Relaxed surfaces of BAs (F-43m)

Miller indices refer to the conventional cell with roughly a = 4.7 Å. A slab's termination, or an adsorbate's site, needn't be the most stable one. Unless it was free, the lattice is the bulk crystal's, which may come from another functional.

A (110) slab (9 As and 9 B atoms), relaxed in r2SCAN+rVV10:
18
Lattice="3.3407 0 0 0 4.7245 0 0 0 27.2428" pbc="T T F"
As 1.67 1.248 6.652
B 0 0.248 7.201
B 1.67 2.318 8.522
As 0 3.49 8.537
As 1.67 1.144 10.223
B 0 4.683 10.249
B 1.67 2.313 11.927
As 0 3.5 11.931
As 1.67 1.138 13.621
B 0 4.678 13.621
B 1.67 2.313 15.316
As 0 3.5 15.311
As 1.67 1.144 17.02
B 0 4.683 16.994
B 1.67 2.318 18.721
As 0 3.49 18.705
B 0 0.248 20.042
As 1.67 1.248 20.591

A (110) slab (12 As and 12 B atoms), relaxed in r2SCAN+rVV10 with the first 8 atoms held:
24
Lattice="3.3407 0 0 0 4.7245 0 0 0 32.2539" pbc="T T F"
B 0 0 13.621
As 1.67 1.181 13.621
B 1.67 2.362 15.292
As 0 3.543 15.292
B 0 0 16.962
As 1.67 1.181 16.962
B 1.67 2.362 18.632
As 0 3.543 18.632
As 1.67 1.294 6.644
B 0 0.294 7.195
B 1.67 2.363 8.516
As 0 3.536 8.532
B 0 0.003 10.244
As 1.67 1.19 10.217
B 1.67 2.357 11.924
As 0 3.546 11.927
As 1.67 1.184 20.327
B 0 4.719 20.33
B 1.67 2.366 22.01
As 0 3.552 22.037
B 0 0.001 23.738
As 1.67 1.174 23.722
B 1.67 2.657 25.059
As 0 3.656 25.61
